Relaxed surfaces of Mo5Si3 (I4/mcm)

Miller indices refer to the conventional cell with roughly a = 9.6 Å, c = 4.9 Å. A slab's termination, or an adsorbate's site, needn't be the most stable one. Unless it was free, the lattice is the bulk crystal's, which may come from another functional.

A (001) slab (40 Mo and 24 Si atoms), relaxed in r2SCAN:
64
Lattice="9.6403 0 0 0 9.6403 0 0 0 24.3704" pbc="T T F"
Si 0 0 7.384
Mo 0 4.82 7.443
Si 1.682 3.163 8.421
Si 7.958 6.478 8.421
Si 6.46 1.659 8.536
Si 3.18 7.981 8.536
Mo 8.984 2.171 8.593
Mo 0.656 7.469 8.593
Mo 2.114 0.674 8.68
Mo 4.116 2.652 8.716
Mo 7.067 4.121 8.681
Mo 2.574 5.519 8.681
Mo 5.524 6.988 8.716
Mo 7.527 8.966 8.68
Mo 4.82 0 9.444
Si 4.82 4.82 9.587
Mo 0 4.82 9.743
Si 0 0 9.8
Si 3.24 1.582 10.91
Si 6.401 8.058 10.91
Mo 7.469 0.753 10.965
Mo 0.768 2.177 10.958
Mo 5.563 2.655 10.968
Si 8.05 3.221 10.986
Mo 2.64 4.07 10.968
Mo 7 5.57 10.968
Si 1.59 6.419 10.986
Mo 4.077 6.985 10.968
Mo 8.872 7.464 10.958
Mo 2.171 8.887 10.965
Mo 4.82 0 12.053
Si 4.82 4.82 12.14
Si 0 0 12.23
Mo 0 4.82 12.318
Mo 2.18 0.75 13.402
Si 6.41 1.599 13.385
Mo 8.898 2.165 13.402
Mo 4.052 2.643 13.412
Mo 6.992 4.067 13.405
Mo 2.649 5.573 13.405
Mo 5.588 6.997 13.412
Mo 0.743 7.475 13.402
Si 3.23 8.041 13.385
Mo 7.46 8.89 13.402
Si 1.58 3.238 13.46
Si 8.06 6.402 13.46
Mo 4.82 0 14.628
Si 4.82 4.82 14.571
Si 0 0 14.783
Mo 0 4.82 14.927
Mo 7.394 0.699 15.69
Mo 0.704 2.168 15.654
Mo 2.707 4.146 15.691
Mo 6.934 5.494 15.691
Mo 8.936 7.473 15.654
Mo 2.246 8.941 15.69
Mo 5.476 2.649 15.778
Si 8 3.161 15.835
Si 1.64 6.479 15.835
Mo 4.164 6.991 15.778
Si 3.138 1.658 15.95
Si 6.503 7.983 15.95
Mo 4.82 0 16.928
Si 4.82 4.82 16.987

A (001) slab with C added as an adsorbate (1 C, 40 Mo and 24 Si atoms), relaxed in r2SCAN with the first 34 atoms held:
65
Lattice="9.6403 0 0 0 9.6403 0 0 0 24.3704" pbc="T T F"
Si 0 0 6.134
Mo 0 4.82 6.193
Si 1.682 3.163 7.171
Si 7.958 6.478 7.171
Si 6.46 1.659 7.286
Mo 8.984 2.171 7.343
Mo 0.656 7.469 7.343
Si 3.18 7.981 7.286
Mo 2.114 0.674 7.43
Mo 7.067 4.121 7.431
Mo 2.574 5.519 7.431
Mo 7.527 8.966 7.43
Mo 4.116 2.652 7.466
Mo 5.524 6.988 7.466
Mo 4.82 0 8.194
Si 4.82 4.82 8.337
Si 0 0 8.55
Mo 0 4.82 8.493
Mo 7.469 0.753 9.715
Si 3.24 1.582 9.66
Mo 0.768 2.177 9.708
Mo 5.563 2.655 9.718
Si 8.05 3.221 9.736
Mo 2.64 4.07 9.718
Mo 7 5.57 9.718
Si 1.59 6.419 9.736
Mo 4.077 6.985 9.718
Mo 8.872 7.464 9.708
Si 6.401 8.058 9.66
Mo 2.171 8.887 9.715
Mo 4.82 0 10.803
Si 4.82 4.82 10.89
Si 0 0 10.98
Mo 0 4.82 11.068
Mo 6.977 4.049 12.147
Mo 2.183 0.746 12.184
Si 6.39 1.576 12.197
Mo 8.863 2.164 12.153
Mo 4.048 2.655 12.156
Mo 2.654 5.568 12.159
Si 8.068 6.405 12.248
Mo 5.593 6.981 12.167
Mo 0.766 7.475 12.156
Si 3.239 8.041 12.175
Mo 7.455 8.884 12.168
Si 1.567 3.228 12.251
Si 9.638 9.636 13.242
Si 4.817 4.821 13.331
Mo 4.783 9.623 13.442
Mo 0.006 4.835 13.66
Mo 6.918 5.53 14.437
Mo 7.603 0.666 14.54
Mo 0.658 2.009 14.474
Mo 5.528 2.684 14.5
Si 8.009 3.192 14.544
Mo 2.704 4.147 14.46
Mo 8.995 7.643 14.496
Si 3.18 1.688 14.635
Si 1.637 6.488 14.561
Mo 4.145 6.996 14.578
Si 6.496 8.013 14.629
Mo 2.037 9.038 14.637
C 9.619 0.016 15.172
Si 4.825 4.821 15.74
Mo 4.428 9.273 15.746

A (001) slab (40 Mo and 24 Si atoms), relaxed in r2SCAN with the first 34 atoms held:
64
Lattice="9.6403 0 0 0 9.6403 0 0 0 24.3704" pbc="T T F"
Si 0 0 6.134
Mo 0 4.82 6.193
Si 1.682 3.163 7.171
Si 7.958 6.478 7.171
Si 6.46 1.659 7.286
Mo 8.984 2.171 7.343
Mo 0.656 7.469 7.343
Si 3.18 7.981 7.286
Mo 2.114 0.674 7.43
Mo 7.067 4.121 7.431
Mo 2.574 5.519 7.431
Mo 7.527 8.966 7.43
Mo 4.116 2.652 7.466
Mo 5.524 6.988 7.466
Mo 4.82 0 8.194
Si 4.82 4.82 8.337
Si 0 0 8.55
Mo 0 4.82 8.493
Mo 7.469 0.753 9.715
Si 3.24 1.582 9.66
Mo 0.768 2.177 9.708
Mo 5.563 2.655 9.718
Si 8.05 3.221 9.736
Mo 2.64 4.07 9.718
Mo 7 5.57 9.718
Si 1.59 6.419 9.736
Mo 4.077 6.985 9.718
Mo 8.872 7.464 9.708
Si 6.401 8.058 9.66
Mo 2.171 8.887 9.715
Mo 4.82 0 10.803
Si 4.82 4.82 10.89
Si 0 0 10.98
Mo 0 4.82 11.068
Si 6.409 1.597 12.132
Mo 8.895 2.162 12.148
Si 3.233 8.046 12.144
Mo 7.453 8.881 12.148
Mo 2.173 0.75 12.152
Mo 4.05 2.636 12.158
Si 1.577 3.237 12.209
Mo 6.993 4.065 12.155
Mo 2.651 5.576 12.154
Si 8.06 6.398 12.208
Mo 5.587 6.991 12.166
Mo 0.747 7.474 12.153
Si 4.813 4.812 13.32
Mo 4.818 9.628 13.386
Si 9.624 9.631 13.528
Mo 0.018 4.837 13.672
Mo 7.398 0.722 14.42
Mo 0.73 2.14 14.402
Mo 2.694 4.149 14.442
Mo 6.917 5.502 14.435
Mo 8.96 7.448 14.405
Mo 5.51 2.659 14.505
Mo 2.233 8.965 14.462
Si 8.032 3.177 14.576
Si 1.667 6.491 14.592
Mo 4.197 6.994 14.559
Si 3.173 1.671 14.677
Si 6.535 8.002 14.692
Si 4.818 4.804 15.738
Mo 4.645 9.45 15.689

A (001) slab with O added as an adsorbate (40 Mo, 1 O and 24 Si atoms), relaxed in r2SCAN with the first 34 atoms held:
65
Lattice="9.6403 0 0 0 9.6403 0 0 0 24.3704" pbc="T T F"
Si 0 0 6.134
Mo 0 4.82 6.193
Si 1.682 3.163 7.171
Si 7.958 6.478 7.171
Si 6.46 1.659 7.286
Mo 8.984 2.171 7.343
Mo 0.656 7.469 7.343
Si 3.18 7.981 7.286
Mo 2.114 0.674 7.43
Mo 7.067 4.121 7.431
Mo 2.574 5.519 7.431
Mo 7.527 8.966 7.43
Mo 4.116 2.652 7.466
Mo 5.524 6.988 7.466
Mo 4.82 0 8.194
Si 4.82 4.82 8.337
Si 0 0 8.55
Mo 0 4.82 8.493
Mo 7.469 0.753 9.715
Si 3.24 1.582 9.66
Mo 0.768 2.177 9.708
Mo 5.563 2.655 9.718
Si 8.05 3.221 9.736
Mo 2.64 4.07 9.718
Mo 7 5.57 9.718
Si 1.59 6.419 9.736
Mo 4.077 6.985 9.718
Mo 8.872 7.464 9.708
Si 6.401 8.058 9.66
Mo 2.171 8.887 9.715
Mo 4.82 0 10.803
Si 4.82 4.82 10.89
Si 0 0 10.98
Mo 0 4.82 11.068
Mo 2.17 0.758 12.147
Mo 8.881 2.153 12.149
Mo 2.653 5.582 12.147
Mo 5.59 6.991 12.148
Mo 0.746 7.476 12.146
Mo 7.465 8.872 12.145
Si 6.418 1.598 12.192
Mo 4.057 2.637 12.169
Si 1.581 3.238 12.202
Mo 6.971 4.055 12.169
Si 8.056 6.391 12.199
Si 3.232 8.049 12.16
Si 4.803 4.824 13.325
Mo 4.821 9.636 13.366
Si 9.628 0.01 13.541
Mo 0.024 4.851 13.65
Mo 0.73 2.169 14.402
Mo 2.703 4.133 14.45
Mo 6.916 5.483 14.442
Mo 8.965 7.463 14.384
Mo 7.411 0.727 14.516
Si 8.051 3.198 14.524
Mo 4.163 6.984 14.547
Mo 2.202 8.941 14.46
Si 3.143 1.631 14.64
Mo 5.494 2.682 14.637
Si 1.663 6.475 14.601
Si 6.507 7.961 14.595
Mo 4.802 9.572 15.683
Si 4.808 4.837 15.753
O 6.17 1.33 16.041
